Relaxed structures from a DFT study of (1,3-cyclohexadiene)(methylcyclopentadienyl)iridium adsorbed on bare Cu(111)

They can include metastable forms and reference structures, such as a clean host or a free molecule. Learned potentials proposed many of the starting structures, and made any amorphous part.

A slab (C12Cu108H15Ir), relaxed in r2SCAN+rVV10 with the first 54 atoms held:
136
Lattice="13.0813 0 0 -6.5407 11.3288 0 0 0 30" pbc="T T F"
Cu 2.907 0 5
Cu 7.267 0 5
Cu 11.628 0 5
Cu 0.727 1.259 5
Cu 5.087 1.259 5
Cu 9.448 1.259 5
Cu -1.454 2.518 5
Cu 2.907 2.518 5
Cu 7.267 2.518 5
Cu 0.727 3.776 5
Cu 5.087 3.776 5
Cu 9.448 3.776 5
Cu -1.454 5.035 5
Cu 2.907 5.035 5
Cu 7.267 5.035 5
Cu -3.634 6.294 5
Cu 0.727 6.294 5
Cu 5.087 6.294 5
Cu -1.454 7.553 5
Cu 2.907 7.553 5
Cu 7.267 7.553 5
Cu -3.634 8.811 5
Cu 0.727 8.811 5
Cu 5.087 8.811 5
Cu -5.814 10.07 5
Cu -1.454 10.07 5
Cu 2.907 10.07 5
Cu 1.454 0 7.056
Cu 5.814 0 7.056
Cu 10.174 0 7.056
Cu -0.727 1.259 7.056
Cu 3.634 1.259 7.056
Cu 7.994 1.259 7.056
Cu 1.454 2.518 7.056
Cu 5.814 2.518 7.056
Cu 10.174 2.518 7.056
Cu -0.727 3.776 7.056
Cu 3.634 3.776 7.056
Cu 7.994 3.776 7.056
Cu -2.907 5.035 7.056
Cu 1.454 5.035 7.056
Cu 5.814 5.035 7.056
Cu -0.727 6.294 7.056
Cu 3.634 6.294 7.056
Cu 7.994 6.294 7.056
Cu -2.907 7.553 7.056
Cu 1.454 7.553 7.056
Cu 5.814 7.553 7.056
Cu -5.087 8.811 7.056
Cu -0.727 8.811 7.056
Cu 3.634 8.811 7.056
Cu -2.907 10.07 7.056
Cu 1.454 10.07 7.056
Cu 5.814 10.07 7.056
Cu 2.175 1.246 9.098
Cu 6.532 1.241 9.096
Cu 10.892 1.244 9.096
Cu -0.005 2.505 9.096
Cu 4.354 2.503 9.1
Cu 8.713 2.506 9.105
Cu 2.177 3.763 9.097
Cu 6.533 3.76 9.097
Cu 10.89 3.766 9.114
Cu -0.005 5.023 9.098
Cu 4.354 5.021 9.1
Cu 8.717 5.021 9.113
Cu -2.191 6.28 9.111
Cu 2.176 6.28 9.098
Cu 6.532 6.282 9.096
Cu -0.005 7.539 9.096
Cu 4.353 7.54 9.1
Cu 8.715 7.537 9.106
Cu -2.188 8.8 9.096
Cu 2.172 8.797 9.1
Cu 6.531 8.803 9.096
Cu -4.37 10.059 9.096
Cu -0.008 10.055 9.1
Cu 4.351 10.056 9.098
Cu -2.188 11.314 9.1
Cu 2.17 11.313 9.097
Cu 6.532 11.317 9.099
Cu 0.721 1.236 11.134
Cu 5.075 1.236 11.141
Cu 9.434 1.229 11.133
Cu 2.898 2.496 11.139
Cu 7.246 2.49 11.131
Cu 11.623 2.487 11.122
Cu 0.726 3.755 11.132
Cu 5.073 3.754 11.14
Cu -1.443 5.017 11.14
Cu 2.898 5.015 11.14
Cu 7.238 5.014 11.121
Cu 0.725 6.278 11.135
Cu 5.072 6.276 11.14
Cu -1.455 7.546 11.125
Cu 2.897 7.533 11.14
Cu 7.247 7.54 11.128
Cu -3.646 8.801 11.131
Cu 0.718 8.793 11.143
Cu 5.073 8.793 11.14
Cu 2.894 10.049 11.14
Cu -1.464 10.053 11.142
Cu 7.255 10.052 11.139
Cu -3.645 11.31 11.141
Cu 0.714 11.307 11.141
Cu 5.075 11.304 11.135
Cu 9.429 3.743 11.163
Cu 9.433 6.281 11.16
H -1.122 2.349 13.464
H 7.962 5.747 13.759
C 8.974 5.38 13.86
H -2.883 7.264 13.883
C 9.363 4.013 14.022
C -2.925 6.187 13.957
H 8.696 3.164 14.053
C -1.798 5.309 14.145
C 10.782 3.964 14.236
H -0.761 5.605 14.207
C -1.482 2.736 14.431
H 11.018 1.942 14.9
H -0.603 2.942 15.043
Ir 9.965 5.171 15.894
H -3.047 7.698 17.064
C -2.926 6.67 17.396
H 7.943 6.348 17.491
H 10.739 3.083 17.564
C 8.936 5.926 17.582
C 10.541 4.147 17.669
C 9.151 4.52 17.733
H 8.33 3.815 17.765
H -0.857 6.901 17.863
H -0.511 4.636 18.117
C -1.736 6.424 18.301
C -1.507 4.916 18.467
H -1.904 6.91 19.27
H -1.56 4.619 19.521

A slab (C12Cu108H15Ir), relaxed in r2SCAN+rVV10 with the first 54 atoms held:
136
Lattice="13.0813 0 0 -6.5407 11.3288 0 0 0 30" pbc="T T F"
Cu 2.907 0 5
Cu 7.267 0 5
Cu 11.628 0 5
Cu 0.727 1.259 5
Cu 5.087 1.259 5
Cu 9.448 1.259 5
Cu -1.454 2.518 5
Cu 2.907 2.518 5
Cu 7.267 2.518 5
Cu 0.727 3.776 5
Cu 5.087 3.776 5
Cu 9.448 3.776 5
Cu -1.454 5.035 5
Cu 2.907 5.035 5
Cu 7.267 5.035 5
Cu -3.634 6.294 5
Cu 0.727 6.294 5
Cu 5.087 6.294 5
Cu -1.454 7.553 5
Cu 2.907 7.553 5
Cu 7.267 7.553 5
Cu -3.634 8.811 5
Cu 0.727 8.811 5
Cu 5.087 8.811 5
Cu -5.814 10.07 5
Cu -1.454 10.07 5
Cu 2.907 10.07 5
Cu 1.454 0 7.056
Cu 5.814 0 7.056
Cu 10.174 0 7.056
Cu -0.727 1.259 7.056
Cu 3.634 1.259 7.056
Cu 7.994 1.259 7.056
Cu 1.454 2.518 7.056
Cu 5.814 2.518 7.056
Cu 10.174 2.518 7.056
Cu -0.727 3.776 7.056
Cu 3.634 3.776 7.056
Cu 7.994 3.776 7.056
Cu -2.907 5.035 7.056
Cu 1.454 5.035 7.056
Cu 5.814 5.035 7.056
Cu -0.727 6.294 7.056
Cu 3.634 6.294 7.056
Cu 7.994 6.294 7.056
Cu -2.907 7.553 7.056
Cu 1.454 7.553 7.056
Cu 5.814 7.553 7.056
Cu -5.087 8.811 7.056
Cu -0.727 8.811 7.056
Cu 3.634 8.811 7.056
Cu -2.907 10.07 7.056
Cu 1.454 10.07 7.056
Cu 5.814 10.07 7.056
Cu 2.174 1.246 9.098
Cu 6.533 1.245 9.1
Cu 10.891 1.242 9.095
Cu -0.008 2.504 9.097
Cu 4.355 2.505 9.099
Cu 8.712 2.501 9.097
Cu 2.175 3.763 9.097
Cu 6.534 3.762 9.1
Cu 10.893 3.766 9.106
Cu -0.012 5.026 9.123
Cu 4.357 5.022 9.097
Cu 8.711 5.02 9.096
Cu -2.188 6.278 9.106
Cu 2.17 6.28 9.105
Cu 6.535 6.281 9.1
Cu -0.006 7.538 9.105
Cu 4.357 7.539 9.096
Cu 8.712 7.542 9.096
Cu -2.189 8.8 9.098
Cu 2.175 8.8 9.095
Cu 6.534 8.798 9.1
Cu -4.369 10.06 9.099
Cu -0.009 10.06 9.095
Cu 4.352 10.055 9.099
Cu -2.189 11.318 9.099
Cu 2.171 11.314 9.1
Cu 6.531 11.315 9.097
Cu 0.719 1.233 11.132
Cu 5.077 1.238 11.14
Cu 9.434 1.238 11.139
Cu 2.901 2.493 11.138
Cu 7.254 2.496 11.14
Cu 11.613 2.489 11.123
Cu 0.728 3.745 11.13
Cu 5.077 3.756 11.141
Cu 9.424 3.751 11.133
Cu 2.907 5.013 11.13
Cu 7.252 5.014 11.14
Cu 5.077 6.275 11.139
Cu 9.418 6.277 11.127
Cu -1.471 7.542 11.126
Cu 2.906 7.541 11.129
Cu 7.252 7.535 11.14
Cu -3.649 8.794 11.138
Cu 0.722 8.809 11.125
Cu 5.077 8.793 11.14
Cu -1.465 10.054 11.138
Cu 2.898 10.054 11.143
Cu 7.255 10.051 11.139
Cu -3.644 11.309 11.141
Cu 0.716 11.313 11.142
Cu 5.075 11.306 11.136
Cu -1.483 5.01 11.169
Cu 0.725 6.283 11.158
H -0.636 2.095 13.538
H -1.297 7.3 13.673
C -0.797 6.35 13.803
H 1.375 6.922 13.845
C 0.62 6.153 13.922
H -2.496 4.904 14.017
C -1.431 5.082 13.994
H 1.825 4.274 14.244
C 0.861 4.753 14.162
C -0.418 4.099 14.255
C -0.646 2.646 14.489
H 11.468 2.468 14.96
H 0.137 2.223 15.12
Ir -0.228 5.595 15.868
H 1.426 7.536 16.986
C 0.864 6.677 17.343
H -1.05 7.837 17.392
C -0.551 6.884 17.515
H -0.965 3.543 17.6
C -0.443 4.494 17.679
H -2.361 5.645 17.729
C -1.279 5.667 17.702
H 2.607 5.56 17.86
H 1.434 3.598 18.159
C 1.621 5.761 18.283
C 0.84 4.456 18.483
H 1.79 6.273 19.238
H 0.607 4.29 19.541

A slab (C12Cu108H15Ir), relaxed in r2SCAN+rVV10 with the first 54 atoms held:
136
Lattice="13.0813 0 0 -6.5407 11.3288 0 0 0 30" pbc="T T F"
Cu 2.907 0 5
Cu 7.267 0 5
Cu 11.628 0 5
Cu 0.727 1.259 5
Cu 5.087 1.259 5
Cu 9.448 1.259 5
Cu -1.454 2.518 5
Cu 2.907 2.518 5
Cu 7.267 2.518 5
Cu 0.727 3.776 5
Cu 5.087 3.776 5
Cu 9.448 3.776 5
Cu -1.454 5.035 5
Cu 2.907 5.035 5
Cu 7.267 5.035 5
Cu -3.634 6.294 5
Cu 0.727 6.294 5
Cu 5.087 6.294 5
Cu -1.454 7.553 5
Cu 2.907 7.553 5
Cu 7.267 7.553 5
Cu -3.634 8.811 5
Cu 0.727 8.811 5
Cu 5.087 8.811 5
Cu -5.814 10.07 5
Cu -1.454 10.07 5
Cu 2.907 10.07 5
Cu 1.454 0 7.056
Cu 5.814 0 7.056
Cu 10.174 0 7.056
Cu -0.727 1.259 7.056
Cu 3.634 1.259 7.056
Cu 7.994 1.259 7.056
Cu 1.454 2.518 7.056
Cu 5.814 2.518 7.056
Cu 10.174 2.518 7.056
Cu -0.727 3.776 7.056
Cu 3.634 3.776 7.056
Cu 7.994 3.776 7.056
Cu -2.907 5.035 7.056
Cu 1.454 5.035 7.056
Cu 5.814 5.035 7.056
Cu -0.727 6.294 7.056
Cu 3.634 6.294 7.056
Cu 7.994 6.294 7.056
Cu -2.907 7.553 7.056
Cu 1.454 7.553 7.056
Cu 5.814 7.553 7.056
Cu -5.087 8.811 7.056
Cu -0.727 8.811 7.056
Cu 3.634 8.811 7.056
Cu -2.907 10.07 7.056
Cu 1.454 10.07 7.056
Cu 5.814 10.07 7.056
Cu 2.172 1.245 9.1
Cu 6.529 1.242 9.095
Cu 10.893 1.247 9.1
Cu -0.007 2.505 9.1
Cu 4.351 2.499 9.095
Cu 8.713 2.503 9.097
Cu 2.173 3.762 9.099
Cu 6.535 3.768 9.11
Cu 10.895 3.764 9.097
Cu -0.003 5.022 9.098
Cu 4.353 5.02 9.096
Cu 8.707 5.02 9.111
Cu -2.185 6.279 9.097
Cu 2.173 6.281 9.1
Cu 6.539 6.278 9.12
Cu -0.004 7.539 9.098
Cu 4.353 7.542 9.097
Cu 8.712 7.538 9.107
Cu -2.186 8.798 9.096
Cu 2.173 8.799 9.1
Cu 6.532 8.8 9.101
Cu -4.369 10.059 9.096
Cu -0.008 10.056 9.099
Cu 4.35 10.062 9.096
Cu -2.189 11.314 9.099
Cu 2.171 11.316 9.1
Cu 6.531 11.318 9.098
Cu 0.716 1.24 11.14
Cu 5.074 1.236 11.14
Cu 9.437 1.236 11.14
Cu 2.894 2.495 11.141
Cu 7.256 2.481 11.125
Cu 11.62 2.496 11.141
Cu 5.063 3.747 11.124
Cu 9.447 3.743 11.128
Cu 0.717 3.756 11.14
Cu -1.458 5.013 11.135
Cu 2.892 5.014 11.139
Cu 0.716 6.274 11.14
Cu 5.06 6.276 11.121
Cu 9.45 6.272 11.129
Cu -1.458 7.534 11.132
Cu 2.892 7.535 11.141
Cu 7.256 7.557 11.148
Cu -3.639 8.802 11.126
Cu 0.715 8.791 11.139
Cu 5.068 8.8 11.129
Cu -1.463 10.052 11.138
Cu 2.893 10.052 11.14
Cu 7.256 10.062 11.137
Cu -3.645 11.311 11.141
Cu 0.714 11.305 11.14
Cu 5.075 11.311 11.139
Cu 7.256 5.004 11.185
H -2.722 8.032 13.564
H 6.913 4.063 13.727
C 7.292 5.071 13.818
H 5.426 6.322 13.78
C 6.5 6.266 13.896
H 9.495 4.761 14.104
C 8.655 5.44 14.055
C 7.384 7.38 14.12
H 7.102 8.42 14.173
C 8.718 6.856 14.268
C -3.133 7.66 14.512
H -2.359 7.061 14.992
H -3.35 8.525 15.14
Ir 7.429 6.056 15.871
H 4.849 6.03 16.931
C 5.856 6.195 17.305
H 6.264 3.999 17.429
C 6.64 5.009 17.533
H -3.675 6.926 17.621
C 8.029 5.282 17.744
C 8.348 6.685 17.684
H 5.52 8.255 17.748
H 8.764 4.49 17.816
H 7.757 8.696 18.087
C 6.015 7.4 18.21
C 7.504 7.693 18.437
H 5.498 7.216 19.16
H 7.758 7.662 19.503

The free adsorbate (C12H15Ir), relaxed in r2SCAN+rVV10:
28
C12H15Ir
Ir -0.48 0.224 -0.234
C 0.84 0.331 -1.967
C 0.295 -0.997 -1.9
C 1.078 -2.258 -1.752
C -1.119 -0.897 -2.101
C -1.458 0.476 -2.265
C -0.256 1.239 -2.166
H 1.886 0.588 -1.911
H 0.483 -3.037 -1.275
H 1.396 -2.63 -2.73
H 1.97 -2.093 -1.148
H -1.807 -1.728 -2.104
H -2.449 0.873 -2.415
H -0.179 2.311 -2.251
C 0.842 1.527 2.199
C 1.13 0.03 2.362
C 0.139 -0.773 1.542
C -1.268 -0.459 1.604
C -1.537 0.938 1.452
C -0.341 1.723 1.27
H 0.636 1.999 3.168
H 1.709 2.043 1.781
H 2.142 -0.207 2.025
H 1.074 -0.273 3.415
H 0.379 -1.829 1.441
H -2.061 -1.196 1.643
H -2.545 1.324 1.371
H -0.499 2.749 0.947

A slab (C12Cu108H15Ir), relaxed in rev-vdW-DF2 with the first 54 atoms held:
136
Lattice="13.2553 0 0 -6.6277 11.4794 0 0 0 30.399" pbc="T T F"
Cu 2.946 0 5.066
Cu 7.364 0 5.066
Cu 11.783 0 5.066
Cu 0.737 1.276 5.066
Cu 5.155 1.276 5.066
Cu 9.574 1.276 5.066
Cu -1.473 2.551 5.066
Cu 2.946 2.551 5.066
Cu 7.364 2.551 5.066
Cu 0.737 3.826 5.066
Cu 5.155 3.826 5.066
Cu 9.574 3.826 5.066
Cu -1.473 5.102 5.066
Cu 2.946 5.102 5.066
Cu 7.364 5.102 5.066
Cu -3.682 6.378 5.066
Cu 0.737 6.378 5.066
Cu 5.155 6.378 5.066
Cu -1.473 7.654 5.066
Cu 2.946 7.654 5.066
Cu 7.364 7.654 5.066
Cu -3.682 8.928 5.066
Cu 0.737 8.928 5.066
Cu 5.155 8.928 5.066
Cu -5.891 10.204 5.066
Cu -1.473 10.204 5.066
Cu 2.946 10.204 5.066
Cu 1.473 0 7.15
Cu 5.891 0 7.15
Cu 10.309 0 7.15
Cu -0.737 1.276 7.15
Cu 3.682 1.276 7.15
Cu 8.1 1.276 7.15
Cu 1.473 2.551 7.15
Cu 5.891 2.551 7.15
Cu 10.309 2.551 7.15
Cu -0.737 3.826 7.15
Cu 3.682 3.826 7.15
Cu 8.1 3.826 7.15
Cu -2.946 5.102 7.15
Cu 1.473 5.102 7.15
Cu 5.891 5.102 7.15
Cu -0.737 6.378 7.15
Cu 3.682 6.378 7.15
Cu 8.1 6.378 7.15
Cu -2.946 7.654 7.15
Cu 1.473 7.654 7.15
Cu 5.891 7.654 7.15
Cu -5.155 8.928 7.15
Cu -0.737 8.928 7.15
Cu 3.682 8.928 7.15
Cu -2.946 10.204 7.15
Cu 1.473 10.204 7.15
Cu 5.891 10.204 7.15
Cu 2.2 1.258 9.218
Cu 6.616 1.254 9.216
Cu 11.034 1.256 9.215
Cu -0.008 2.534 9.214
Cu 4.409 2.532 9.219
Cu 8.826 2.534 9.222
Cu 2.203 3.809 9.217
Cu 6.618 3.806 9.217
Cu 11.032 3.811 9.228
Cu -0.007 5.085 9.216
Cu 4.409 5.084 9.219
Cu 8.83 5.083 9.229
Cu -2.221 6.36 9.225
Cu 2.202 6.36 9.218
Cu 6.617 6.361 9.216
Cu -0.008 7.635 9.216
Cu 4.408 7.636 9.219
Cu 8.827 7.634 9.222
Cu -2.22 8.912 9.216
Cu 2.199 8.91 9.22
Cu 6.616 8.915 9.216
Cu -4.43 10.189 9.216
Cu -0.011 10.185 9.22
Cu 4.407 10.186 9.219
Cu -2.22 11.461 9.22
Cu 2.197 11.46 9.217
Cu 6.617 11.463 9.218
Cu 0.724 1.247 11.285
Cu 5.138 1.246 11.29
Cu 9.557 1.24 11.285
Cu 2.932 2.523 11.288
Cu 7.341 2.517 11.281
Cu 11.772 2.517 11.271
Cu 0.727 3.799 11.282
Cu 5.138 3.798 11.29
Cu 9.554 3.786 11.307
Cu -1.475 5.078 11.284
Cu 2.931 5.075 11.29
Cu 7.337 5.074 11.272
Cu 0.726 6.353 11.287
Cu 5.137 6.351 11.29
Cu 9.557 6.357 11.297
Cu -1.481 7.635 11.279
Cu 2.931 7.626 11.289
Cu 7.342 7.633 11.279
Cu -3.698 8.909 11.282
Cu 0.723 8.902 11.291
Cu 5.138 8.903 11.29
Cu -1.488 10.178 11.292
Cu 2.929 10.176 11.29
Cu 7.348 10.178 11.29
Cu 5.139 11.45 11.287
Cu -3.698 11.453 11.29
Cu 0.72 11.45 11.291
H -0.994 2.624 13.734
H 7.843 5.455 13.988
C 8.901 5.234 14.112
H -3.402 7.28 14.112
C -3.293 6.201 14.202
H 8.932 2.992 14.322
C 9.477 3.934 14.292
C -2.052 5.491 14.409
C 10.892 4.085 14.514
H -1.059 5.93 14.465
C -1.381 2.978 14.71
H 11.413 2.115 15.211
H -0.518 3.312 15.303
Ir 9.905 5.194 16.16
H -3.751 7.724 17.293
C -3.44 6.735 17.644
C 8.752 5.778 17.85
H 7.689 6.008 17.762
H 11.063 3.307 17.873
C 10.666 4.324 17.963
C 9.227 4.435 18.028
H 8.546 3.584 18.083
H -1.442 7.365 18.107
H -0.675 5.196 18.379
C -2.223 6.73 18.553
C -1.711 5.29 18.738
H -2.484 7.19 19.523
H -1.698 5.005 19.806

A slab (C12Cu108H15Ir), relaxed in vdW-DF2 with the first 54 atoms held:
136
Lattice="13.7917 0 0 -6.8958 11.9439 0 0 0 31.629" pbc="T T F"
Cu 3.065 0 5.271
Cu 7.662 0 5.271
Cu 12.259 0 5.271
Cu 0.766 1.327 5.271
Cu 5.363 1.327 5.271
Cu 9.961 1.327 5.271
Cu -1.533 2.655 5.271
Cu 3.065 2.655 5.271
Cu 7.662 2.655 5.271
Cu 0.767 3.981 5.271
Cu 5.363 3.981 5.271
Cu 9.961 3.981 5.271
Cu -1.533 5.308 5.271
Cu 3.065 5.308 5.271
Cu 7.662 5.308 5.271
Cu -3.831 6.636 5.271
Cu 0.766 6.636 5.271
Cu 5.363 6.636 5.271
Cu -1.533 7.963 5.271
Cu 3.065 7.963 5.271
Cu 7.662 7.963 5.271
Cu -3.831 9.289 5.271
Cu 0.767 9.289 5.271
Cu 5.363 9.289 5.271
Cu -6.13 10.617 5.271
Cu -1.533 10.617 5.271
Cu 3.065 10.617 5.271
Cu 1.533 0 7.439
Cu 6.13 0 7.439
Cu 10.726 0 7.439
Cu -0.766 1.327 7.439
Cu 3.831 1.327 7.439
Cu 8.428 1.327 7.439
Cu 1.533 2.655 7.439
Cu 6.13 2.655 7.439
Cu 10.726 2.655 7.439
Cu -0.766 3.981 7.439
Cu 3.831 3.981 7.439
Cu 8.428 3.981 7.439
Cu -3.065 5.308 7.439
Cu 1.533 5.308 7.439
Cu 6.13 5.308 7.439
Cu -0.767 6.636 7.439
Cu 3.831 6.636 7.439
Cu 8.428 6.636 7.439
Cu -3.065 7.963 7.439
Cu 1.533 7.963 7.439
Cu 6.13 7.963 7.439
Cu -5.363 9.289 7.439
Cu -0.767 9.289 7.439
Cu 3.831 9.289 7.439
Cu -3.065 10.617 7.439
Cu 1.533 10.617 7.439
Cu 6.13 10.617 7.439
Cu 2.282 1.299 9.589
Cu 6.878 1.297 9.589
Cu 11.475 1.298 9.588
Cu -0.015 2.627 9.587
Cu 4.581 2.626 9.59
Cu 9.176 2.625 9.589
Cu 2.284 3.953 9.589
Cu 6.879 3.951 9.587
Cu 11.475 3.954 9.593
Cu -0.014 5.281 9.588
Cu 4.581 5.28 9.589
Cu 9.178 5.28 9.591
Cu -2.316 6.607 9.593
Cu 2.284 6.608 9.589
Cu 6.878 6.608 9.586
Cu -0.014 7.934 9.588
Cu 4.581 7.935 9.589
Cu 9.177 7.936 9.589
Cu -2.316 9.263 9.587
Cu 2.282 9.262 9.59
Cu 6.878 9.265 9.587
Cu -4.615 10.591 9.588
Cu -0.017 10.588 9.59
Cu 4.58 10.589 9.589
Cu -2.315 11.915 9.59
Cu 2.281 11.915 9.589
Cu 6.879 11.917 9.589
Cu 0.742 1.285 11.749
Cu 9.935 1.282 11.748
Cu 3.041 2.612 11.75
Cu 7.633 2.609 11.749
Cu 12.237 2.609 11.741
Cu 9.93 3.933 11.748
Cu -1.547 5.266 11.746
Cu 7.628 5.265 11.736
Cu 9.931 6.598 11.743
Cu -1.554 7.925 11.74
Cu 3.04 7.921 11.75
Cu 7.631 7.925 11.741
Cu -3.857 9.252 11.744
Cu 5.338 11.901 11.749
Cu 5.338 1.284 11.751
Cu 0.744 3.939 11.75
Cu 5.337 3.938 11.751
Cu 3.04 5.267 11.75
Cu 0.744 6.594 11.751
Cu 5.337 6.595 11.75
Cu 0.742 9.247 11.752
Cu 5.337 9.249 11.75
Cu -1.558 10.575 11.752
Cu 3.039 10.575 11.751
Cu 7.637 10.576 11.751
Cu -3.856 11.902 11.751
Cu 0.741 11.901 11.752
H 12.112 2.619 14.521
H 8.52 6.411 14.799
C 9.482 5.945 14.94
H -2.891 7.688 14.917
C -3.047 6.627 15.035
H 8.973 3.772 15.15
C 9.723 4.548 15.132
C -2.016 5.638 15.244
C 11.133 4.348 15.347
H -0.953 5.82 15.286
C 11.83 3.022 15.503
H 11.183 2.288 15.987
H -1.049 3.122 16.093
Ir 10.463 5.688 17.093
H -3.101 8.273 18.272
C -3.036 7.244 18.615
C 9.497 6.564 18.832
H 8.53 7.044 18.751
H 11.11 3.583 18.898
C 10.987 4.661 18.961
C 9.624 5.145 19.023
H -0.932 7.343 19.048
H 8.757 4.501 19.094
H -0.726 5.049 19.352
C -1.834 6.934 19.509
C -1.696 5.399 19.714
H -1.953 7.445 20.474
H -1.743 5.144 20.781

The free adsorbate (C12H15Ir), relaxed in rev-vdW-DF2:
28
C12H15Ir
Ir -0.478 0.327 -0.031
C 0.915 1.789 0.813
C 1.086 1.775 -0.62
C 2.348 1.445 -1.351
C -0.137 2.248 -1.208
C -1.068 2.527 -0.163
C -0.432 2.227 1.084
H 1.678 1.549 1.548
H 2.136 1.057 -2.357
H 2.979 2.342 -1.463
H 2.932 0.689 -0.81
H -0.319 2.354 -2.275
H -2.087 2.881 -0.29
H -0.876 2.34 2.069
C -0.445 -2.261 1.624
C 0.524 -2.533 0.461
C 0.229 -1.581 -0.685
C -1.135 -1.373 -1.121
C -2.038 -1.117 -0.035
C -1.384 -1.124 1.256
H -1.031 -3.164 1.875
H 0.108 -1.987 2.536
H 1.568 -2.393 0.783
H 0.444 -3.579 0.111
H 0.986 -1.566 -1.478
H -1.448 -1.304 -2.164
H -3.08 -0.839 -0.199
H -1.976 -0.73 2.089

The free adsorbate (C12H15Ir), relaxed in vdW-DF2:
28
C12H15Ir
Ir -0.492 0.305 -0.031
C 0.926 1.848 0.805
C 1.105 1.836 -0.628
C 2.381 1.508 -1.359
C -0.109 2.333 -1.219
C -1.04 2.624 -0.178
C -0.416 2.303 1.073
H 1.679 1.606 1.538
H 2.176 1.124 -2.36
H 3.006 2.4 -1.466
H 2.961 0.756 -0.819
H -0.284 2.446 -2.278
H -2.046 2.99 -0.307
H -0.856 2.43 2.049
C -0.456 -2.318 1.646
C 0.516 -2.597 0.466
C 0.205 -1.659 -0.703
C -1.169 -1.449 -1.114
C -2.068 -1.19 -0.022
C -1.423 -1.19 1.275
H -1.023 -3.222 1.905
H 0.1 -2.031 2.542
H 1.553 -2.445 0.778
H 0.438 -3.641 0.136
H 0.946 -1.657 -1.498
H -1.491 -1.384 -2.146
H -3.103 -0.919 -0.186
H -2.015 -0.806 2.102
